Y4PdGa3 (Imm2)

Y4PdGa3 was built from Y4PtGa3 (Imm2; itself a constructed crystal) by replacing Pt by Pd.

How was it computed?
The geometry is from r2SCAN (our DFT code, 500 eV cutoff) under symmetry constraints. Single-point runs followed with the hybrid HSE06 (our DFT code). Values from PBEsol (our DFT code) follow a separate relaxation.

Computing times, on virtual CPUs of a shared AMD EPYC server
Method | k-points | One run
r2SCAN (our DFT code) | 10×10×10 | 2.5 min on 2 CPUs
r2SCAN (VASP) | 10×10×10 | not given
PBEsol (our DFT code) | 10×10×10 | 3 min on 1 CPU
OFR2 (VASP) | 10×10×10 | not given
r2SCAN (our DFT code, second run) | 10×10×10 | 3.2 min on 1 CPU
HSE06 (our DFT code) | 8×8×8 | 1.7 min on 16 CPUs
HISS (our DFT code) | 8×8×8 | 2.2 min on 16 CPUs
One run is the wall time to compute the 8-atom cell from scratch, at fixed geometry with those k-points, plus any analysis of its bands, orbitals and charges, which differs between methods.

HSE06 tends to make a metal's bands too wide and its moments too large, so a GGA is often nearer to measurement. The density of states is a broadened average over interpolated bands, and can be 20% or more from the value at the Fermi level itself.

Where are the atoms?
The crystal is orthorhombic (Imm2). Its primitive cell in JSON:
{"lattice_angstrom": [[-3.951, 0.0, 0.0], [0.0, 4.3634, 0.0], [1.9755, -2.1817, -10.939]], "species": ["Ga", "Ga", "Ga", "Y", "Y", "Y", "Y", "Pd"], "fractional": [[0.1427, 0.1427, 0.2854], [0.7175, 0.2175, 0.435], [0.3893, 0.8893, 0.7785], [0.9995, 0.9995, 0.9989], [0.6082, 0.6082, 0.2163], [0.862, 0.362, 0.7241], [0.2493, 0.7493, 0.4987], [0.4681, 0.4681, 0.9361]]}

What does the calculation predict?
Property | Method and value
Formation energy (eV/atom) | r2SCAN gives −0.793, PBEsol gives −0.725
Volume per atom (Å³) | r2SCAN gives 23.57, PBEsol gives 22.80
Density of states at E_F (states/eV per atom) | r2SCAN gives 0.65, HSE06 gives 0.50, PBEsol gives 0.81

It has no band gap in r2SCAN. It has none in HSE06 or HISS either.

What is known of its stability?
At 0 K, the machine-learned potential SevenNet-l3i5 finds no imaginary vibration in a supercell of 32 atoms.